Relaxed structures from a DFT study of these cases:
- solid In(C5H10NOS)3 (C5H10NOS has SMILES CCN(CC)C(=O)[S-]); molecular crystal, 2 formula units per primitive cell
- gaseous In(C5H10NOS)3 (C5H10NOS has SMILES CCN(CC)C(=O)[S-]); 2 formula units per primitive cell

They can include metastable forms, forms that only their symmetry keeps from distorting, and reference structures, such as a clean host or a free molecule. Many lattices were held, and may come from another functional.

The crystal (In(C5H10NOS)3), relaxed in rev-vdW-DF2 with the lattice free:
{"group": "P-1", "cell": {"a": 9.511, "b": 9.668, "c": 13.588, "alpha": 81.04, "beta": 78.29, "gamma": 63.91}, "sites": [["C", "2i", 0.0098, 0.75, 0.3359], ["C", "2i", 0.0204, 0.7688, 0.0909], ["C", "2i", 0.087, 0.9522, 0.2491], ["C", "2i", 0.1277, 0.6509, 0.4074], ["C", "2i", 0.1473, 0.7257, 0.1575], ["C", "2i", 0.1604, 0.5002, 0.7999], ["C", "2i", 0.2793, 0.3448, 0.9463], ["C", "2i", 0.3032, 0.8086, 0.838], ["C", "2i", 0.3576, 0.2475, 0.3123], ["C", "2i", 0.3795, 0.4013, 0.9889], ["C", "2i", 0.4116, 0.1438, 0.7447], ["C", "2i", 0.4173, 0.8321, 0.5952], ["C", "2i", 0.4206, 0.689, 0.7652], ["C", "2i", 0.4251, 0.2842, 0.7716], ["C", "2i", 0.4605, 0.7221, 0.5137], ["H", "2i", 0.0158, 0.1111, 0.9416], ["H", "2i", 0.0374, 0.3202, 0.6915], ["H", "2i", 0.0632, 0.6927, 0.0287], ["H", "2i", 0.0719, 0.5936, 0.4685], ["H", "2i", 0.085, 0.2426, 0.8647], ["H", "2i", 0.0902, 0.1547, 0.6254], ["H", "2i", 0.1554, 0.3962, 0.9827], ["H", "2i", 0.166, 0.7226, 0.4412], ["H", "2i", 0.192, 0.6023, 0.1841], ["H", "2i", 0.2232, 0.9114, 0.7968], ["H", "2i", 0.2289, 0.7606, 0.891], ["H", "2i", 0.233, 0.5604, 0.3678], ["H", "2i", 0.2486, 0.7472, 0.1154], ["H", "2i", 0.2893, 0.8769, 0.6241], ["H", "2i", 0.3142, 0.1788, 0.7008], ["H", "2i", 0.3234, 0.2179, 0.9597], ["H", "2i", 0.336, 0.5275, 0.9757], ["H", "2i", 0.3582, 0.6411, 0.7304], ["H", "2i", 0.3651, 0.8454, 0.8814], ["H", "2i", 0.3727, 0.3707, 0.0706], ["H", "2i", 0.3906, 0.0736, 0.8132], ["H", "2i", 0.3906, 0.7835, 0.4522], ["H", "2i", 0.4128, 0.3206, 0.5176], ["H", "2i", 0.4331, 0.6227, 0.5439], ["H", "2i", 0.4436, 0.9319, 0.5648], ["H", "2i", 0.4455, 0.3549, 0.7033], ["H", "2i", 0.4733, 0.7538, 0.1878], ["H", "2i", 0.4775, 0.9293, 0.3008], ["H", "2i", 0.4894, 0.4069, 0.1957], ["H", "2i", 0.4953, 0.6515, 0.0457], ["In", "2i", 0.0897, 0.2347, 0.2699], ["N", "2i", 0.0846, 0.8149, 0.2469], ["N", "2i", 0.2835, 0.3825, 0.8368], ["N", "2i", 0.4985, 0.2432, 0.3182], ["O", "2i", 0.0158, 0.0327, 0.3256], ["O", "2i", 0.0377, 0.5851, 0.8575], ["O", "2i", 0.2915, 0.3104, 0.2327], ["S", "2i", 0.1659, 0.5426, 0.6685], ["S", "2i", 0.1881, 0.0264, 0.1475], ["S", "2i", 0.2598, 0.1667, 0.4102]]}

A free molecule (15 C, 30 H, 1 In, 3 N, 3 O and 3 S atoms), relaxed in rev-vdW-DF2:
55
pbc="F F F"
H 5.989 0.36 1.46
H 4.372 -0.343 1.735
H 5.18 0.583 3.031
H 2.997 5.026 3.813
H 2.019 4.611 2.379
H 3.796 4.734 2.248
H -5.601 -1.096 3.144
H -3.947 -0.429 3.197
H -4.324 -1.958 4.04
H -2.26 -5.917 1.759
H -1.802 -4.74 0.497
H -3.523 -5.003 0.897
H -0.267 3.493 -5.572
H 0.964 2.205 -5.564
H 0.622 3.122 -4.07
H -1.781 -1.299 -5.268
H -1.243 -2.064 -3.746
H -0.492 -2.529 -5.296
H 5.012 2.674 1.588
H 4.189 1.717 0.332
H 4.012 2.729 3.801
H 2.243 2.624 3.894
H -4.777 -3.045 1.784
H -4.374 -1.507 0.983
H -3.092 -4.048 3.216
H -1.392 -3.784 2.78
H -1.694 2.163 -3.981
H -1.394 1.251 -5.473
H 1.005 -1.001 -3.966
H 0.521 -0.237 -5.499
O 2.031 0.782 0.514
O -2.229 -0.527 0.89
O 0.127 -0.465 -1.831
S 0.392 1.828 2.283
S -0.155 -2.092 1.268
S -0.941 1.907 -1.519
C 1.951 1.531 1.554
C -1.847 -1.671 1.335
C -0.348 0.554 -2.45
N 3.078 2.075 2.063
N -2.764 -2.523 1.842
N -0.376 0.558 -3.799
C 5.015 0.524 1.944
C 2.968 4.414 2.899
C -4.532 -1.358 3.14
C -2.507 -4.939 1.317
C 0.169 2.682 -4.97
C -0.908 -1.687 -4.722
C 4.364 1.8 1.413
C 3.079 2.931 3.249
C -4.177 -2.125 1.869
C -2.412 -3.84 2.373
C -0.91 1.675 -4.577
C 0.15 -0.603 -4.529
In -0.173 0.278 0.301

A free molecule (15 C, 30 H, 1 In, 3 N, 3 O and 3 S atoms), relaxed in rev-vdW-DF2:
55
pbc="F F F"
H 3.584 -1.229 4.875
H 1.97 -0.971 4.158
H 2.562 0.114 5.448
H 3.669 4.682 3.683
H 3.35 3.955 2.085
H 4.642 3.297 3.128
H -5.892 -1.783 -0.52
H -5.993 -2.437 1.134
H -4.444 -2.49 0.25
H -5.55 3.134 -1.128
H -4.051 3.001 -0.169
H -5.618 2.533 0.548
H 0.063 -4.63 -3.639
H 0.009 -3.212 -4.716
H -0.708 -3.121 -3.081
H 4.213 -1.916 -3.963
H 4.018 -0.273 -3.291
H 4.234 -0.503 -5.048
H 4.381 0.934 3.868
H 3.747 -0.148 2.605
H 2.871 2.582 4.809
H 1.61 3.233 3.743
H -5.87 0.069 1.225
H -4.42 -0.648 1.953
H -5.774 0.628 -1.132
H -4.201 1.118 -1.806
H 1.549 -3.369 -2.041
H 2.304 -3.487 -3.65
H 1.828 -0.016 -4.486
H 1.998 -1.638 -5.186
O 1.661 0.083 1.523
O -2.121 0.951 -0.698
O 0.518 -1.429 -1.151
S 0.551 2.466 1.517
S -1.927 -0.761 1.282
S 1.235 0.889 -2.137
C 1.67 1.245 2.071
C -2.787 0.23 0.132
C 1.101 -0.851 -2.138
N 2.547 1.498 3.066
N -4.136 0.255 0.095
N 1.595 -1.598 -3.148
C 2.859 -0.464 4.559
C 3.631 3.734 3.125
C -5.347 -1.89 0.431
C -5.021 2.528 -0.377
C 0.125 -3.532 -3.669
C 3.771 -0.924 -4.142
C 3.472 0.44 3.491
C 2.615 2.786 3.756
C -4.969 -0.528 1.008
C -4.811 1.106 -0.893
C 1.457 -3.059 -3.091
C 2.256 -1.014 -4.314
In -0.026 0.429 0.044
